Relaxed point defects in Cu2HgSiS4 (Pmn21)

Each is one defect in a periodic cell, named by the atoms that it adds and removes. Nearby atoms may have rearranged, and its site needn't be the most stable one. Unless it was free, the lattice is the bulk crystal's, which may come from another functional.

Pt in place of one Cu atom (Cu15Hg8PtS32Si8, charge +1), relaxed in r2SCAN:
64
Lattice="7.6095 6.4474 -6.2665 7.6095 -6.4474 -6.2665 -7.6095 6.4474 -6.2665" pbc="T T T"
Cu 5.744 5.389 -15.646
Si 3.81 8.496 -15.646
S 3.875 4.167 -15.136
S 5.516 7.517 -14.809
S 7.603 4.578 -14.57
Hg 3.769 4.169 -12.576
Cu 9.479 1.123 -12.52
Cu 13.352 1.133 -12.517
Cu 5.694 1.175 -12.532
Si -0.013 4.417 -12.504
Cu 1.9 7.574 -12.518
Cu 5.716 7.574 -12.522
Si 7.603 4.41 -12.437
Si -0.033 10.793 -12.443
S 0.011 2.351 -12.051
S -0.026 8.711 -11.967
S 7.596 2.313 -11.946
S 1.699 5.429 -11.688
S 5.883 5.417 -11.671
S 3.683 1.719 -11.618
S 11.409 1.825 -11.512
S 3.805 8.326 -11.498
Hg -0.029 2.281 -9.563
Si -3.684 8.568 -9.487
Cu 5.712 -1.167 -9.425
Cu 9.596 -1.104 -9.42
Si 3.744 1.959 -9.415
Hg 7.625 2.221 -9.406
Cu -1.883 5.346 -9.415
Cu 1.923 5.326 -9.409
Cu 5.716 5.316 -9.39
Si 3.792 8.49 -9.356
Hg 0.036 8.698 -9.416
Cu 1.934 -1.139 -9.218
S 3.811 4.069 -8.969
S -3.791 4.139 -8.888
S 3.843 -2.337 -8.778
S 5.474 0.996 -8.623
S -2.085 7.488 -8.574
S 2.046 1.028 -8.542
S 9.736 1.036 -8.537
S 5.478 7.444 -8.53
S 2.108 7.457 -8.538
S 7.661 -1.768 -8.374
S 0.018 4.579 -8.392
S 7.61 4.575 -8.316
Pt -5.317 6.786 -6.686
Cu 5.726 1.119 -6.352
Hg -3.642 4.206 -6.364
Hg 3.827 4.253 -6.419
Cu 1.905 1.11 -6.26
Si 0.042 4.399 -6.263
Hg 3.804 -2.257 -6.218
S 0.015 2.318 -5.726
S 5.913 -0.984 -5.43
S -1.623 5.446 -5.418
S 1.739 5.407 -5.436
S 5.904 5.419 -5.403
S 1.682 -1.009 -5.307
S 3.847 1.901 -5.337
S -5.896 5.146 -5.199
Hg -0.284 2.447 -3.224
Cu 1.91 -0.926 -2.866
S 2.103 1.283 -2.477

Pt in place of one Cu atom (Cu15Hg8PtS32Si8, charge -1), loosely relaxed in r2SCAN:
64
Lattice="7.6095 6.4474 -6.2665 7.6095 -6.4474 -6.2665 -7.6095 6.4474 -6.2665" pbc="T T T"
Cu 5.659 5.293 -15.662
Si 3.859 8.426 -15.62
S 3.801 4.062 -15.123
S 5.558 7.441 -14.794
S 7.591 4.607 -14.647
Pt 1.338 1.574 -13.286
Cu 13.241 1.076 -12.583
Hg 3.491 3.931 -12.614
Cu 5.711 1.127 -12.533
Cu 9.474 1.108 -12.53
Si 7.546 4.391 -12.516
Cu 5.754 7.515 -12.484
Cu 1.936 7.561 -12.543
Si 0 10.88 -12.515
S 7.598 2.307 -11.982
S 0.039 8.794 -12.031
S -0.235 2.467 -11.936
S 5.804 5.328 -11.745
S 1.641 5.454 -11.638
S 3.774 1.727 -11.462
S 11.382 1.833 -11.495
S 3.823 8.327 -11.52
Cu 5.664 5.367 -9.465
Hg 0.143 8.744 -9.504
Cu 9.495 -1.223 -9.391
Cu 1.884 -1.115 -9.432
Cu 5.6 -1.103 -9.416
Si 3.827 2.056 -9.368
Hg 0.106 2.211 -9.439
Hg 7.698 2.266 -9.434
Cu 1.867 5.307 -9.372
Si -3.63 8.432 -9.405
Si 3.811 8.476 -9.377
Cu -1.909 5.341 -9.332
S 3.791 4.142 -8.87
S 3.759 -2.331 -8.84
S -3.773 4.045 -8.841
S 5.528 1.068 -8.56
S -1.878 7.531 -8.575
S 5.486 7.485 -8.582
S 2.147 1.02 -8.495
S 9.764 0.967 -8.548
S 2.122 7.459 -8.541
S 7.558 4.615 -8.392
S 7.517 -1.629 -8.324
S -0.017 4.536 -8.312
Hg 3.816 -2.264 -6.301
Cu 5.741 1.189 -6.3
Hg 3.792 4.218 -6.337
Hg -3.931 4.254 -6.29
Si 7.506 -1.898 -6.228
Cu 1.881 1.123 -6.225
Si -0.024 4.37 -6.176
S -0.001 2.306 -5.56
S 1.655 -1.053 -5.451
S 5.825 -0.92 -5.358
S -1.728 5.404 -5.416
S 1.678 5.409 -5.395
S 5.896 5.413 -5.413
S -5.968 5.498 -5.424
S 3.835 1.884 -5.275
Cu 1.874 -1.376 -3.236
Hg 0.239 2.282 -3.018
S 2.597 0.628 -2.327

Pt in place of one Cu atom (Cu15Hg8PtS32Si8, atomic moments summing to 0.8 μB), relaxed in r2SCAN:
64
Lattice="7.6095 6.4474 -6.2665 7.6095 -6.4474 -6.2665 -7.6095 6.4474 -6.2665" pbc="T T T"
Cu 5.744 5.364 -15.674
Si 3.83 8.48 -15.659
S 3.875 4.161 -15.127
S 5.534 7.497 -14.822
S 7.601 4.567 -14.581
Hg 3.766 4.13 -12.569
Cu 9.491 1.117 -12.541
Cu 13.373 1.147 -12.535
Cu 5.692 1.163 -12.539
Si -0.013 4.422 -12.503
Si 7.595 4.403 -12.451
Cu 1.911 7.574 -12.529
Cu 5.705 7.572 -12.534
Si -0.036 10.781 -12.452
S 0.031 2.355 -12.055
S 7.604 2.31 -11.967
S -0.041 8.693 -11.991
S 1.698 5.434 -11.689
S 5.883 5.416 -11.678
S 3.717 1.758 -11.565
S 11.424 1.811 -11.525
S 3.808 8.369 -11.522
Hg 0.008 2.264 -9.56
Cu 5.73 -1.162 -9.433
Cu 9.6 -1.104 -9.419
Si 3.775 1.993 -9.405
Hg 7.621 2.217 -9.428
Cu -1.876 5.348 -9.417
Cu 1.927 5.329 -9.415
Cu 5.72 5.318 -9.397
Si 3.799 8.498 -9.381
Hg 0.016 8.693 -9.449
Cu 1.95 -1.143 -9.174
S -3.768 4.114 -8.912
S 3.816 4.091 -8.929
S 3.864 -2.334 -8.789
S 5.486 0.998 -8.605
S -2.096 7.489 -8.572
S 2.113 7.473 -8.559
S 2.076 1.038 -8.534
S 9.747 1.036 -8.55
S 5.484 7.454 -8.549
S 7.665 -1.774 -8.373
S 0.023 4.58 -8.392
S 7.602 4.551 -8.327
Pt -5.312 6.743 -6.662
Hg 3.828 4.246 -6.388
Hg -3.711 4.302 -6.375
Cu 1.894 1.098 -6.253
Cu 5.704 1.108 -6.343
Si 0.041 4.398 -6.262
Hg 3.78 -2.261 -6.231
S 0.007 2.319 -5.73
S 5.904 -0.997 -5.432
S -1.618 5.448 -5.423
S 1.733 5.409 -5.432
S 5.903 5.423 -5.423
S 1.676 -1.029 -5.331
S 3.834 1.898 -5.326
S -5.957 5.142 -5.157
Si 3.89 2.109 -3.203
Hg -0.224 2.419 -3.213
Cu 1.927 -1.004 -2.877
S 2.1 1.217 -2.479

Pt in place of one Cu atom (Cu15Hg8PtS32Si8, charge +2, atomic moments summing to 0.8 μB), loosely relaxed in r2SCAN:
64
Lattice="7.6095 6.4474 -6.2665 7.6095 -6.4474 -6.2665 -7.6095 6.4474 -6.2665" pbc="T T T"
Cu 5.682 5.324 -15.676
Si 3.797 8.498 -15.638
S 3.795 4.119 -15.129
S 5.487 7.473 -14.823
S 7.594 4.601 -14.666
Pt 1.962 1.201 -12.699
Hg 3.802 4.203 -12.593
Cu 9.482 1.145 -12.519
Cu 5.677 1.162 -12.52
Cu 13.347 1.161 -12.488
Si 0.015 4.427 -12.515
Si 7.583 4.404 -12.528
Cu 1.882 7.564 -12.541
Cu 5.711 7.569 -12.534
Si -0.004 10.863 -12.522
S 0.008 2.321 -11.954
S 7.583 2.315 -11.986
S 0.023 8.786 -11.971
S 1.707 5.423 -11.68
S 5.895 5.425 -11.69
S 11.41 1.864 -11.523
S 3.792 8.28 -11.508
S 3.821 1.867 -11.428
Cu 1.905 -1.115 -9.426
Cu 5.708 -1.123 -9.398
Cu 9.536 -1.117 -9.413
Hg 7.612 2.248 -9.426
Hg -0.018 2.267 -9.373
Cu -1.926 5.334 -9.415
Cu 1.917 5.329 -9.402
Cu 5.68 5.334 -9.412
Si 3.767 8.495 -9.365
Hg -0.052 8.691 -9.423
Si 3.806 2.059 -9.278
S 3.801 -2.308 -8.873
S -3.812 4.133 -8.849
S 3.803 4.144 -8.81
S 9.71 1.028 -8.563
S 2.096 1.019 -8.539
S 5.511 1.024 -8.524
S -2.164 7.464 -8.545
S 2.076 7.48 -8.548
S 5.458 7.469 -8.528
S 7.628 -1.832 -8.382
S -0.009 4.624 -8.39
S 7.591 4.598 -8.39
Hg 3.79 -2.246 -6.341
Cu 1.879 1.118 -6.252
Hg -3.732 4.133 -6.317
Hg 3.795 4.22 -6.271
Si -0.002 4.426 -6.255
Cu 5.745 1.118 -6.248
S -0.005 2.337 -5.752
S 1.682 -1.05 -5.451
S 5.914 -1.041 -5.418
S -5.88 5.432 -5.428
S -1.698 5.438 -5.415
S 1.689 5.438 -5.415
S 5.925 5.442 -5.418
S 3.814 1.852 -5.277
Cu 1.891 -1.203 -3.187
Hg -0.211 2.343 -3.247
Si 3.769 2.043 -3.139
S 1.987 0.997 -2.506
